Relaxed structures from a DFT study of TiF4 adsorbed on β-Si3N4(0001) with 6.0 NH2 and 6.0 NH per nm²

They can include metastable forms and reference structures, such as a clean host or a free molecule. Learned potentials proposed many of the starting structures, and made any amorphous part.

A slab (F4H45N69Si45Ti), relaxed in r2SCAN+rVV10 with the first 60 atoms held:
164
Lattice="13.1581 0 0 -6.5791 11.3953 0 0 0 26" pbc="T T F"
H 10.907 0.976 5
H 6.859 1.361 5
H 1.971 1.461 5
H 4.328 4.775 5
H 0.28 5.159 5
H 8.55 5.26 5
H -2.251 8.573 5
H 6.859 8.957 5
H 1.971 9.058 5
H 4.546 1.866 5.36
H -0.657 2.727 5.36
H 9.268 3.005 5.359
H -2.033 5.664 5.36
H 5.922 6.525 5.36
H 2.689 6.803 5.359
H 4.546 9.463 5.36
H -0.657 10.323 5.36
H -3.89 10.602 5.359
N 8.772 0 6.197
Si 10.487 0.212 6.197
Si 7.731 1.379 6.197
Si 1.52 2.207 6.197
N -0.203 2.392 6.197
N 4.609 2.426 6.197
N 8.752 2.779 6.197
N 2.193 3.798 6.197
Si 3.908 4.011 6.197
Si 1.152 5.177 6.197
Si 8.099 6.006 6.197
N -1.97 6.225 6.197
N 6.376 6.191 6.197
N 2.173 6.577 6.197
N -4.386 7.597 6.197
Si -2.672 7.809 6.197
Si 7.731 8.975 6.197
Si 1.52 9.804 6.197
N -0.203 9.989 6.197
N 4.609 10.023 6.197
N -4.406 10.375 6.197
N 4.386 0 7.649
N 10.985 1.02 7.649
N 1.97 1.372 7.649
N 6.782 1.406 7.649
Si 5.059 1.591 7.649
Si -1.152 2.42 7.649
Si 9.251 3.586 7.649
N -2.193 3.799 7.649
N 4.406 4.818 7.649
N 0.203 5.205 7.649
N 8.549 5.171 7.649
Si -1.52 5.389 7.649
Si 5.427 6.218 7.649
Si 2.672 7.384 7.649
N 4.386 7.597 7.649
N -2.173 8.617 7.649
N 1.97 8.969 7.649
N 6.782 9.003 7.649
Si 5.059 9.188 7.649
Si -1.152 10.017 7.649
Si -3.908 11.183 7.649
Si 10.491 0.199 9.103
Si 7.736 1.388 9.102
Si 1.513 2.207 9.104
N -0.216 2.394 9.101
N 4.619 2.412 9.095
N 8.758 2.79 9.093
N 2.194 3.8 9.126
Si 3.916 3.997 9.103
Si 1.161 5.187 9.094
Si 8.082 6.008 9.101
N -1.964 6.213 9.091
N 6.357 6.19 9.097
N 2.178 6.592 9.099
N -4.387 7.598 9.129
Si -2.667 7.8 9.102
Si 7.737 8.988 9.103
Si 1.506 9.803 9.104
N -0.218 9.987 9.095
N 4.617 10.009 9.097
N -4.399 10.39 9.096
N 2.192 11.394 9.129
N 0.21 5.207 10.545
Si -1.512 5.382 10.545
N 10.977 1.006 10.56
N 1.973 1.386 10.555
N 6.796 1.42 10.556
Si 5.075 1.586 10.559
Si -1.168 2.406 10.554
Si 9.239 3.603 10.552
N 10.958 3.797 10.646
N 4.407 4.797 10.557
N 8.531 5.177 10.553
Si 5.412 6.201 10.56
Si 2.661 7.401 10.564
N -2.164 8.599 10.555
N 1.953 8.975 10.561
N 6.794 9.013 10.557
Si 5.075 9.179 10.557
Si -1.159 10.005 10.558
Si -3.909 11.2 10.557
N -2.189 11.393 10.649
N 4.38 7.593 10.657
N -0.152 2.402 11.929
N 4.569 2.452 11.94
N 8.746 2.727 11.935
N -2.034 6.244 11.93
N 6.423 6.21 11.937
N -0.154 10.012 11.94
N 4.573 10.05 11.941
N -4.405 10.32 11.936
Si 10.472 0.216 12.019
Si 7.717 1.363 12.024
Si 1.543 2.193 12.033
Si 3.906 4.023 12.031
Si 1.164 5.142 11.986
Si 8.114 6.009 12.018
N 2.148 6.529 11.951
Si -2.684 7.83 12.019
Si 7.722 8.958 12.022
Si 1.54 9.803 12.031
N 8.77 0.005 12.18
N 2.194 3.79 12.173
N -4.385 7.596 12.177
H 4.172 1.825 12.639
H 9.467 2.761 12.65
H -2.512 5.62 12.584
H 2.892 6.497 12.648
H 6.074 6.87 12.631
H 4.15 9.418 12.621
H -3.654 10.281 12.626
H -0.503 10.677 12.629
H -0.691 2.407 12.786
H -0.527 6.003 13.262
N 6.728 1.294 13.433
N 2.072 1.375 13.445
H -0.497 4.404 13.391
N 4.341 4.924 13.42
N 0.116 5.219 13.421
N 8.69 5.179 13.422
N -2.231 8.712 13.429
N 6.729 8.876 13.43
N 2.124 8.999 13.435
N 10.96 1.067 13.463
H 1.802 0.41 13.564
H 6.062 2.032 13.602
H 8.32 4.257 13.605
H 5.307 5.136 13.606
H 1.875 8.046 13.646
H -1.25 8.921 13.552
H 6.041 9.598 13.58
H 11.886 0.857 13.815
H 10.301 0.96 14.222
H 7.183 0.995 14.283
H 1.957 1.907 14.298
H 3.796 4.814 14.261
H 8.703 5.737 14.265
H -2.631 8.361 14.289
H 7.212 8.638 14.285
H 2.172 9.557 14.275
F 2.055 6.281 15.04
F 0.776 3.466 15.33
Ti 0.703 5.24 15.565
F -0.884 6.004 15.789
F 1.18 5.191 17.278
